Relaxed point defects in GdScO2 (R-3m)

Each is one defect in a periodic cell, named by the atoms that it adds and removes. Nearby atoms may have rearranged, and its site needn't be the most stable one. Unless it was free, the lattice is the bulk crystal's, which may come from another functional.

One O vacancy (Gd18O35Sc18, net moment 2 μB), relaxed in r2SCAN:
71
Lattice="-5.4433 -9.428 0 -16.3298 -9.428 0 -34.4741 -17.8085 -12.2026" pbc="T T T"
Gd -43.557 -27.246 -12.155
Gd -41.729 -24.08 -12.155
Gd -34.46 -17.817 -12.114
O -52.618 -34.569 -11.166
O -50.804 -31.427 -11.166
O -47.169 -31.406 -11.153
O -45.375 -28.3 -11.153
O -38.106 -21.997 -11.17
O -48.968 -28.296 -11.125
O -41.736 -28.303 -11.123
O -43.556 -25.136 -11.145
O -39.903 -25.128 -11.123
Sc -36.288 -25.145 -9.16
Sc -38.106 -21.997 -9.156
Sc -34.471 -21.997 -9.16
Sc -41.721 -28.28 -9.116
Sc -39.916 -25.153 -9.116
Sc -30.843 -21.985 -9.141
Sc -32.66 -18.856 -9.115
Sc -29.042 -18.865 -9.141
Sc -27.212 -15.716 -9.141
O -21.777 -12.569 -7.151
O -36.297 -25.149 -7.143
O -34.471 -21.987 -7.143
O -30.843 -21.992 -7.137
O -29.036 -18.862 -7.137
O -32.714 -18.825 -7.086
O -25.349 -18.82 -7.09
O -23.592 -15.778 -7.09
O -27.19 -15.729 -7.125
Gd -38.049 -26.154 -6.088
Gd -36.29 -23.046 -6.106
Gd -32.655 -23.047 -6.096
Gd -34.477 -19.967 -6.088
Gd -30.85 -19.901 -6.079
Gd -27.215 -19.904 -6.102
Gd -29.028 -16.765 -6.096
Gd -23.586 -13.62 -6.102
Gd -25.443 -16.737 -6.043
O -34.474 -24.094 -5.065
O -32.658 -20.978 -5.061
O -29.027 -20.953 -5.072
O -30.821 -17.796 -5.061
O -27.25 -17.81 -5.061
O -25.418 -14.636 -5.061
O -21.75 -14.639 -5.071
O -19.97 -11.557 -5.071
Sc -29.032 -20.951 -3.058
Sc -21.832 -14.7 -3.059
Sc -18.141 -14.668 -3.052
Sc -19.959 -11.455 -3.059
Sc -27.17 -17.861 -3.049
Sc -25.333 -14.68 -3.049
Sc -16.327 -11.496 -3.047
Sc -14.537 -8.397 -3.047
Sc -23.584 -17.81 -2.93
O -18.144 -14.666 -1.044
O -16.325 -11.491 -1.029
O -12.708 -11.519 -1.045
O -14.541 -8.401 -1.029
O -10.871 -8.395 -1.032
O -7.243 -8.389 -0.996
O -5.46 -5.253 -1.041
O -9.052 -5.244 -1.032
O -3.624 -2.073 -1.041
Gd -19.962 -15.715 -0.017
Gd -18.145 -12.567 -0.017
Gd -14.514 -12.57 -0.013
Gd -12.701 -9.43 -0.013
Gd -10.883 -6.287 -0.023
Gd -5.442 -3.144 -0.035
